Relaxed point defects in InSiAs (Imm2)

Each is one defect in a periodic cell, named by the atoms that it adds and removes. Nearby atoms may have rearranged, and its site needn't be the most stable one. Unless it was free, the lattice is the bulk crystal's, which may come from another functional.

One interstitial F atom (As16FIn16Si16, charge -1), loosely relaxed in r2SCAN+rVV10:
49
Lattice="8.1587 0 -5.9422 -8.1587 0 -5.9422 0 12.4255 0" pbc="T T T"
As -0.006 4.251 -10.566
As -0.023 8.187 -10.646
Si 0 0.028 -10.216
Si -2.049 0.026 -8.958
Si 2.047 0.012 -8.958
In -2.121 4.292 -8.992
In 2.032 4.234 -8.926
In -2 8.164 -8.911
In 1.981 8.155 -8.937
As 2.07 1.947 -7.597
As -2.043 1.988 -7.627
As -2.029 10.497 -7.613
As 2.043 10.494 -7.627
F 4.083 8.061 -7.379
Si 1.936 6.184 -7.282
Si 6.222 6.181 -7.281
Si -6.109 6.196 -7.25
Si -2.051 6.198 -7.249
Si 4.079 6.627 -6.271
In -4.079 1.967 -5.962
In 0.004 1.973 -5.978
Si -4.08 6.236 -5.991
Si -0.034 6.19 -5.983
In -4.078 10.459 -5.959
In 0.019 10.52 -5.973
In 4.078 2.09 -5.871
In 4.081 10.503 -5.947
As 4.08 4.496 -4.772
As 0.022 8.189 -4.701
As -4.079 4.276 -4.638
As 0.005 4.257 -4.623
As -4.08 8.162 -4.626
As 4.077 8.249 -4.535
Si -4.077 0.006 -4.295
Si 0 0.03 -4.277
Si 4.081 0.056 -4.293
In 2.121 4.291 -3.05
Si -2.044 0.012 -3.015
Si 2.049 0.026 -3.018
In -2.032 4.231 -2.982
In -1.984 8.152 -2.994
In 1.997 8.165 -2.966
As -2.072 1.945 -1.651
As 2.044 1.987 -1.686
As -2.04 10.492 -1.685
As 2.033 10.498 -1.671
In -0.002 1.967 -0.036
Si 0.034 6.185 -0.041
In -0.016 10.52 -0.031

One interstitial F atom (As16FIn16Si16, charge +1), loosely relaxed in r2SCAN+rVV10:
49
Lattice="8.1587 0 -5.9422 -8.1587 0 -5.9422 0 12.4255 0" pbc="T T T"
In 0.036 1.975 -11.824
In -0.027 10.479 -11.797
As 0.026 8.136 -10.57
As 0.021 4.27 -10.523
Si 0.008 0.027 -10.154
Si -2.045 0.008 -8.931
In -2.037 4.239 -8.906
In 2.058 4.294 -8.882
In -1.99 8.085 -8.925
In 2.025 8.181 -8.885
Si 1.985 0.082 -8.801
As -2.028 1.935 -7.574
As -1.914 10.447 -7.637
As 2.039 10.491 -7.557
As 2.02 2.027 -7.494
Si -6.115 6.162 -7.211
Si -2.039 6.16 -7.211
Si 2.051 6.234 -7.2
Si 6.11 6.233 -7.2
In -4.082 9.774 -6.46
In -4.077 1.856 -5.97
Si -4.077 6.056 -5.953
Si -0.003 6.188 -5.962
In -0.032 1.977 -5.88
In 4.082 1.958 -5.879
Si 4.081 6.226 -5.932
In 0.025 10.479 -5.855
In 4.078 10.461 -5.906
As -4.078 4.125 -4.597
As -0.019 4.273 -4.582
As 4.082 4.269 -4.6
As -4.078 7.967 -4.593
As -0.024 8.139 -4.626
As 4.081 8.163 -4.575
F -4.078 10.993 -4.565
Si -0.007 0.028 -4.213
Si 4.081 12.412 -4.238
Si -4.079 0.17 -4.014
Si 2.047 0.011 -2.99
In 2.04 4.244 -2.966
In 1.993 8.088 -2.982
Si -1.984 0.083 -2.861
In -2.055 4.293 -2.94
In -2.023 8.181 -2.941
As 1.909 10.45 -1.696
As 2.034 1.939 -1.633
As -2.016 2.026 -1.552
As -2.04 10.494 -1.615
Si 0.007 6.185 -0.02

One interstitial F atom (As16FIn16Si16, atomic moments summing to 0.4 μB), loosely relaxed in r2SCAN+rVV10:
49
Lattice="8.1587 0 -5.9422 -8.1587 0 -5.9422 0 12.4255 0" pbc="T T T"
In 0.051 1.966 -11.836
In -0.017 10.478 -11.794
As 0.021 8.13 -10.573
As 0.027 4.262 -10.52
Si 0.017 0.027 -10.153
Si -2.034 0.029 -8.932
In -2.038 4.279 -8.905
In 2.068 4.267 -8.873
In -1.991 8.148 -8.895
In 2.008 8.157 -8.861
Si 1.996 0.057 -8.809
As -2.043 1.969 -7.593
As -1.918 10.507 -7.614
As 2.037 10.476 -7.554
As 2.019 2 -7.494
Si -6.106 6.204 -7.212
Si -2.053 6.202 -7.213
Si 2.036 6.213 -7.195
Si 6.124 6.207 -7.195
In -4.083 9.62 -6.535
In -4.075 1.836 -5.975
Si -0.019 6.179 -5.972
In -0.049 1.98 -5.891
In 4.081 1.952 -5.878
Si -4.079 6.098 -5.934
Si 4.08 6.231 -5.944
In 0.022 10.488 -5.856
In 4.078 10.453 -5.905
As -4.08 4.122 -4.608
As -0.023 4.273 -4.574
As 4.08 4.271 -4.606
As -0.021 8.139 -4.637
As 4.078 8.16 -4.57
F -4.088 10.987 -4.64
As -4.072 7.976 -4.514
Si -0.01 0.036 -4.213
Si 4.081 12.413 -4.231
Si -4.075 0.148 -4.039
Si 2.036 0.035 -2.991
In 2.041 4.281 -2.961
In 1.988 8.145 -2.959
Si -1.99 0.046 -2.869
In -2.071 4.261 -2.932
In -1.998 8.155 -2.913
As 1.916 10.505 -1.681
As -2.018 1.991 -1.555
As 2.05 1.971 -1.646
As -2.032 10.471 -1.602
Si 0.019 6.173 -0.028
